Relaxed surfaces of ScCoSi (P4/nmm)

Miller indices refer to the conventional cell with roughly a = 3.8 Å, c = 6.3 Å. A slab's termination, or an adsorbate's site, needn't be the most stable one. Unless it was free, the lattice is the bulk crystal's, which may come from another functional.

A (001) slab (4 Co, 4 Sc and 4 Si atoms), relaxed in r2SCAN:
12
Lattice="3.7777 0 0 0 3.7777 0 0 0 25.2617" pbc="T T F"
Sc 0.944 0.944 7.513
Si 2.833 2.833 8.136
Co 2.833 0.944 9.45
Co 0.944 2.833 9.449
Si 0.944 0.944 10.784
Sc 2.833 2.833 11.479
Sc 0.944 0.944 13.782
Si 2.833 2.833 14.478
Co 2.833 0.944 15.812
Co 0.944 2.833 15.812
Si 0.944 0.944 17.126
Sc 2.833 2.833 17.749
